Relaxed structures from a DFT study of one Co atom on free-standing monolayer 1H-WS2 with a vacancy of one W and all its six S neighbours

They can include metastable forms and reference structures, such as a clean host or a free molecule. Learned potentials proposed many of the starting structures, and made any amorphous part.

A slab (CoS48W26, net moment 1 μB), relaxed in r2SCAN+rVV10:
75
Lattice="14.2655 8.2362 0 -14.2655 8.2362 0 0 0 17" pbc="T T F"
S -4.743 4.546 6.947
S 4.739 4.541 6.948
S 7.958 4.593 6.946
S -6.367 7.326 6.946
S -3.161 7.295 6.947
S -0.001 7.281 6.946
S 3.159 7.291 6.947
S 6.365 7.324 6.947
S -7.961 10.067 6.947
S -4.736 10.088 6.947
S -1.565 10.095 6.948
S 1.565 10.094 6.947
S 4.735 10.084 6.946
S 7.956 10.068 6.947
S 6.309 12.828 6.945
S -1.548 4.432 6.953
S 1.543 4.423 6.955
S -9.652 7.356 6.954
S 9.651 7.358 6.953
S -11.266 9.965 6.954
S 11.256 9.972 6.958
S -3.06 12.921 6.954
S 3.067 12.915 6.954
S 0.001 13.008 6.953
W -1.422 2.606 8.5
W 1.41 2.591 8.5
W -3.152 5.439 8.5
W -0.001 5.415 8.5
W 3.147 5.434 8.5
W -6.35 5.486 8.5
W 6.347 5.483 8.5
W 9.574 5.526 8.5
W -11.301 8.161 8.5
W -7.98 8.243 8.5
W -4.755 8.236 8.5
W -1.576 8.231 8.5
W 1.576 8.23 8.5
W 4.753 8.233 8.5
W 7.978 8.243 8.5
W 11.294 8.163 8.5
W -9.574 10.942 8.5
W 9.567 10.947 8.5
W -6.341 10.99 8.5
W -3.134 11.027 8.5
W 3.135 11.023 8.5
W 6.338 10.989 8.5
W 0.001 11.053 8.5
W 4.695 13.76 8.5
W 1.544 13.942 8.499
W -1.539 13.953 8.499
Co 0.004 16.465 8.499
S -1.548 4.431 10.047
S 1.543 4.422 10.045
S -9.652 7.356 10.046
S 9.651 7.358 10.047
S -11.267 9.965 10.046
S 11.256 9.972 10.043
S -3.06 12.922 10.045
S 3.066 12.916 10.045
S 0.001 13.009 10.046
S -4.743 4.546 10.053
S 4.739 4.541 10.053
S 7.958 4.593 10.055
S -6.367 7.326 10.054
S -3.161 7.295 10.054
S 0 7.281 10.055
S 3.159 7.291 10.053
S 6.365 7.324 10.053
S -7.96 10.067 10.053
S -4.736 10.088 10.053
S -1.565 10.095 10.053
S 1.565 10.094 10.053
S 4.735 10.084 10.054
S 7.955 10.068 10.053
S 6.308 12.828 10.055

A slab (CoS48W26, net moment 3 μB), relaxed in r2SCAN+rVV10:
75
Lattice="14.2655 8.2362 0 -14.2655 8.2362 0 0 0 17" pbc="T T F"
S -4.749 4.54 6.947
S 4.731 4.54 6.947
S 7.949 4.59 6.946
S -6.38 7.322 6.947
S -3.172 7.29 6.946
S -0.009 7.28 6.945
S 3.154 7.291 6.946
S 6.361 7.322 6.947
S -7.971 10.065 6.948
S -4.748 10.082 6.947
S -1.577 10.087 6.947
S 1.557 10.087 6.947
S 4.729 10.082 6.947
S 7.952 10.065 6.947
S 6.297 12.827 6.946
S 2.99 1.728 6.954
S -1.555 4.429 6.954
S 1.536 4.43 6.954
S -9.672 7.357 6.955
S 9.652 7.357 6.954
S 11.257 9.964 6.954
S -3.075 12.91 6.953
S 3.056 12.911 6.953
S -0.009 12.994 6.958
W -1.428 2.598 8.5
W 1.41 2.6 8.5
W 4.683 2.706 8.5
W -3.159 5.435 8.5
W -0.009 5.417 8.5
W 3.141 5.435 8.5
W -6.358 5.481 8.5
W 6.339 5.481 8.5
W 9.565 5.523 8.5
W -11.325 8.158 8.5
W -7.994 8.24 8.5
W -4.766 8.231 8.5
W -1.587 8.225 8.5
W 1.568 8.226 8.5
W 4.748 8.232 8.5
W 7.975 8.24 8.5
W 11.306 8.159 8.5
Co 14.256 8.238 8.5
W 9.565 10.942 8.5
W -6.351 10.987 8.5
W -3.145 11.018 8.5
W -0.01 11.043 8.5
W 3.126 11.019 8.5
W 6.332 10.987 8.5
W 4.681 13.76 8.5
W -1.556 13.931 8.5
W 1.537 13.934 8.5
S 2.99 1.729 10.046
S -1.555 4.429 10.046
S 1.536 4.43 10.046
S -9.671 7.357 10.046
S 9.653 7.357 10.045
S 11.258 9.964 10.046
S -3.076 12.91 10.047
S 3.056 12.911 10.047
S -0.01 12.994 10.043
S -4.749 4.54 10.053
S 4.731 4.54 10.053
S 7.949 4.591 10.054
S -6.38 7.322 10.053
S -3.172 7.29 10.054
S -0.009 7.28 10.055
S 3.154 7.29 10.054
S 6.361 7.322 10.053
S -7.971 10.065 10.052
S -4.748 10.082 10.053
S -1.577 10.087 10.053
S 1.557 10.087 10.053
S 4.729 10.082 10.053
S 7.952 10.065 10.053
S 6.297 12.827 10.055
